Relaxed crystal structures

CaSnF6 (Fm-3m), relaxed in PBE:
{"group": "Fm-3m", "cell": {"a": 8.528}, "sites": [["Sn", "4a", 0, 0, 0], ["Ca", "4b", 0.5, 0.5, 0.5], ["F", "24e", 0.2339, 0, 0]]}

CaSn2F6 (Pnnm), relaxed in PBE:
{"group": "Pnnm", "cell": {"a": 7.599, "b": 9.818, "c": 6.226}, "sites": [["Ca", "2a", 0, 0, 0], ["Sn", "4g", 0.0088, 0.2709, 0.5], ["F", "4g", 0.2482, 0.3754, 0.5], ["F", "8h", 0.1044, 0.1404, 0.2632]]}

CaSn2F6 (P42/m), relaxed in PBE:
{"group": "P4_2/m", "cell": {"a": 8.952, "c": 6.347}, "sites": [["Ca", "2c", 0, 0.5, 0], ["Sn", "4j", 0.077, 0.7681, 0.5], ["F", "4j", 0.2928, 0.8512, 0.5], ["F", "8k", 0.1258, 0.6168, 0.2662]]}

CaSn2F6 (Pmn21), relaxed in PBE:
{"group": "Pmn2_1", "cell": {"a": 6.114, "b": 9.532, "c": 7.793}, "sites": [["Ca", "2a", 0, 0.2398, 0], ["Sn", "2a", 0, 0.5872, 0.7747], ["Sn", "2a", 0, 0.0586, 0.512], ["F", "2a", 0, 0.3698, 0.7532], ["F", "2a", 0, 0.1555, 0.2724], ["F", "4b", 0.2604, 0.3972, 0.0852], ["F", "4b", 0.2592, 0.0798, 0.9259]]}

CsSnF3 (R3m), relaxed in PBE:
{"group": "R3m", "cell": {"a": 7.21, "c": 8.026}, "sites": [["Cs", "3a", 0, 0, 0], ["Sn", "3a", 0, 0, 0.4979], ["F", "9b", 0.1342, 0.8658, 0.336]]}

CsSnF3 (P213), relaxed in PBE:
{"group": "P2_13", "cell": {"a": 8.282}, "sites": [["Cs", "4a", 0.0866, 0.0866, 0.0866], ["Sn", "4a", 0.3777, 0.3777, 0.3777], ["F", "12b", 0.2943, 0.5822, 0.4957]]}

CaSn2F6 (Ibam), relaxed in PBE:
{"group": "Ibam", "cell": {"a": 8.799, "b": 9.714, "c": 7.872}, "sites": [["Ca", "4a", 0, 0, 0.25], ["Sn", "8j", 0.1811, 0.3027, 0], ["F", "8j", 0.0749, 0.8611, 0], ["F", "16k", 0.2075, 0.1346, 0.1728]]}

MgSn2F6 (C2/c), relaxed in PBE:
{"group": "C2/c", "cell": {"a": 10.824, "b": 8.45, "c": 10.431, "beta": 125.66}, "sites": [["Mg", "4e", 0, 0.0719, 0.25], ["Sn", "8f", 0.857, 0.2785, 0.8867], ["F", "8f", 0.8781, 0.0918, 0.7667], ["F", "8f", 0.6174, 0.262, 0.7181], ["F", "8f", 0.8354, 0.1017, 0.0171]]}

BaSnF4 (P4/nmm), relaxed in PBE:
{"group": "P4/nmm", "origin": 2, "cell": {"a": 4.432, "c": 11.719}, "sites": [["Ba", "2c", 0.25, 0.25, 0.1253], ["Sn", "2c", 0.25, 0.25, 0.6464], ["F", "2a", 0.75, 0.25, 0], ["F", "2c", 0.25, 0.25, 0.8252], ["F", "4f", 0.75, 0.25, 0.3]]}
